Relaxed surfaces of NaFeAlH6 (P312)

Miller indices refer to the conventional cell with roughly a = 4.3 Å, c = 5.1 Å. A slab's termination, or an adsorbate's site, needn't be the most stable one. Unless it was free, the lattice is the bulk crystal's, which may come from another functional.

A (0001) slab (6 Al, 6 Fe, 36 H and 6 Na atoms), relaxed in r2SCAN with the first 20 atoms held:
54
Lattice="4.2689 0 0 0 7.394 0 0 0 30.0087" pbc="T T F"
Na 0 0 12.473
Na 2.134 3.697 12.473
H 3.62 1.416 14.021
H 1.232 2.427 14.021
H 3.686 3.551 14.021
H 1.485 5.113 14.021
H 3.367 6.124 14.021
H 1.551 7.248 14.021
Al 2.134 1.232 15.004
Fe 0 2.465 15.004
Al 0 4.929 15.004
Fe 2.134 6.162 15.004
H 0.649 1.416 15.988
H 3.036 2.427 15.988
H 0.583 3.551 15.988
H 2.784 5.113 15.988
H 0.902 6.124 15.988
H 2.718 7.248 15.988
Na 0 0 17.536
Na 2.134 3.697 17.536
Na 4.238 7.327 7.976
H 1.862 0.018 8.734
H 3.216 5.78 8.747
H 1.34 5.181 8.766
H 3.717 1.459 9.137
H 1.251 2.636 9.166
H 3.533 3.413 9.152
Fe 2.084 6.181 9.754
Al 4.243 4.876 9.879
Al 2.145 1.307 10.015
Fe 0.022 2.482 10.135
H 0.795 6.324 10.644
H 2.583 5.079 10.739
H 2.802 7.171 10.745
H 0.787 1.512 11.134
H 0.438 3.664 11.116
H 3.109 2.283 11.157
H 1.347 5.209 18.874
H 3.294 5.98 18.852
H 1.697 7.361 18.892
H 3.82 1.382 19.27
H 3.602 3.474 19.264
H 1.34 2.627 19.365
Fe 2.112 6.179 19.874
Al 4.258 5.004 19.994
Al 2.161 1.179 20.129
Fe 0.051 2.484 20.254
H 0.883 6.333 20.842
H 2.686 5.156 20.872
H 2.87 7.11 20.857
H 0.794 1.484 21.243
H 3.187 2.083 21.262
H 0.272 3.715 21.275
Na 2.165 3.63 22.033

A (0001) slab (3 Al, 3 Fe, 18 H and 3 Na atoms), relaxed in r2SCAN with the first 9 atoms held:
27
Lattice="4.2689 0 0 -2.1345 3.697 0 0 0 28.461" pbc="T T F"
H -0.649 1.416 12.473
H 1.232 2.427 12.473
H -0.583 3.551 12.473
Al 2.134 1.232 13.457
Fe 0 2.465 13.457
H 0.649 1.416 14.44
H -1.232 2.427 14.44
H 0.583 3.551 14.44
Na 0 0 15.988
H -0.58 1.425 7.476
H 1.191 2.482 7.476
H -0.61 3.487 7.476
Al 2.134 1.232 8.328
Fe 0 2.465 8.505
H 0.772 1.524 9.495
H -1.201 2.266 9.495
H 0.429 3.604 9.495
Na 0 0 10.814
H -0.615 1.394 17.666
H 1.235 2.467 17.666
H -0.62 3.533 17.666
Al 2.134 1.232 18.6
Fe 0 2.465 18.65
H 0.68 1.432 19.628
H -1.234 2.392 19.628
H 0.554 3.57 19.628
Na 0 0 21.08

A (2-1-14) slab (10 Al, 10 Fe, 60 H and 10 Na atoms), relaxed in r2SCAN with the first 36 atoms held:
90
Lattice="7.394 0 0 0 9.9261 0 0 0 26.973" pbc="T T F"
H 6.124 4.148 11.636
H 1.416 3.93 11.765
H 3.551 3.873 11.798
Na 3.697 0.746 11.853
Al 1.232 5.709 11.853
Fe 6.162 5.709 11.853
H 1.416 7.489 11.942
H 3.551 7.546 11.908
H 6.124 7.271 12.071
H 2.427 2.312 12.725
H 7.248 2.037 12.887
H 5.113 2.094 12.854
Fe 2.465 3.874 12.942
Al 4.929 3.874 12.942
Na 0 8.837 12.942
H 5.113 5.653 13.031
H 7.248 5.71 12.997
H 2.427 5.435 13.16
H 6.124 0.476 13.813
H 1.416 0.258 13.942
H 3.551 0.202 13.976
Al 1.232 2.038 14.031
Fe 6.162 2.038 14.031
Na 3.697 7.001 14.031
H 1.416 3.817 14.119
H 3.551 3.874 14.086
H 6.124 3.599 14.248
H 2.427 8.566 14.902
H 5.113 8.349 15.031
Fe 2.465 0.202 15.12
Al 4.929 0.202 15.12
Na 0 5.165 15.12
H 7.248 8.292 15.065
H 5.113 1.981 15.208
H 7.248 2.038 15.174
H 2.427 1.764 15.337
Na 1.738 2.831 6.631
H 3.577 1.682 7.605
H 1.337 1.134 7.847
H 5.317 9.064 8.193
H 7.374 9.112 8.42
H 2.778 9.824 8.555
Na 0.116 6.462 8.726
Al 4.507 0.572 8.842
Fe 2.505 1.41 8.808
H 1.986 2.919 8.824
H 6.242 0.976 9.18
H 1.53 7.692 9.524
Fe 6.223 9.304 9.474
H 3.55 7.626 9.596
H 6.158 7.762 9.55
Al 1.274 9.446 9.655
H 3.66 1.823 9.846
Na 3.46 4.197 9.824
H 1.635 1.233 10.088
H 2.408 6.005 10.5
H 5.051 9.459 10.5
H 5.082 5.7 10.675
H 7.256 5.68 10.702
H 7.196 9.522 10.705
Na 0.057 2.502 10.827
Al 4.899 7.466 10.755
Fe 2.481 7.571 10.751
H 2.412 9.103 11.035
H 6.066 6.756 15.86
H 3.504 6.29 16.173
Fe 6.18 8.266 16.182
H 3.532 0.149 16.273
H 1.41 0.19 16.302
H 1.355 6.406 16.332
Al 1.248 8.331 16.29
H 6.11 9.835 16.418
Na 3.813 3.245 16.602
H 5.354 4.751 16.634
H 0.026 4.032 16.99
Na 7.121 1.64 17.33
Al 4.924 6.454 17.293
H 5.124 8.239 17.33
Fe 2.507 6.498 17.381
H 2.607 8.039 17.412
H 7.213 8.254 17.377
H 2.51 4.891 17.654
Fe 6.196 4.515 17.923
H 5.642 3.063 18.081
Al 0.823 5.289 18.098
H 6.453 5.994 18.316
H 3.605 6.656 18.478
H 1.615 6.759 18.66
H 5.038 4.693 18.865
H 7.212 4.217 19.177
